Relaxed surfaces of Zr5Si2Sb2 (Cmce)

Miller indices refer to the conventional cell with roughly a = 14.3 Å, b = 7.3 Å, c = 7.2 Å. A slab's termination, or an adsorbate's site, needn't be the most stable one. Unless it was free, the lattice is the bulk crystal's, which may come from another functional.

A (100) slab (8 Sb, 8 Si and 20 Zr atoms), relaxed in r2SCAN:
36
Lattice="7.2331 0 0 0 7.301 0 0 0 28.0671" pbc="T T F"
Sb 0 0 7.415
Sb 3.617 3.651 7.415
Zr 2.329 1.301 8.7
Zr 5.946 2.349 8.7
Zr 1.288 4.952 8.7
Zr 4.904 6 8.7
Si 4.498 0.891 10.433
Si 0.882 2.759 10.433
Si 6.351 4.542 10.433
Si 2.735 6.41 10.433
Zr 0 0 10.485
Zr 3.617 3.651 10.485
Zr 2.393 1.223 12.228
Zr 6.01 2.428 12.228
Zr 1.223 4.873 12.228
Zr 4.84 6.078 12.228
Sb 0 0 13.446
Sb 3.617 3.651 13.446
Sb 3.617 0 14.621
Sb 0 3.651 14.621
Zr 1.223 1.223 15.839
Zr 4.84 2.428 15.839
Zr 2.393 4.873 15.839
Zr 6.01 6.078 15.839
Zr 3.617 0 17.582
Si 6.351 0.891 17.634
Si 2.735 2.759 17.634
Zr 0 3.651 17.582
Si 4.498 4.542 17.634
Si 0.882 6.41 17.634
Zr 1.288 1.301 19.367
Zr 4.904 2.349 19.367
Zr 2.329 4.952 19.367
Zr 5.946 6 19.367
Sb 3.617 0 20.652
Sb 0 3.651 20.652
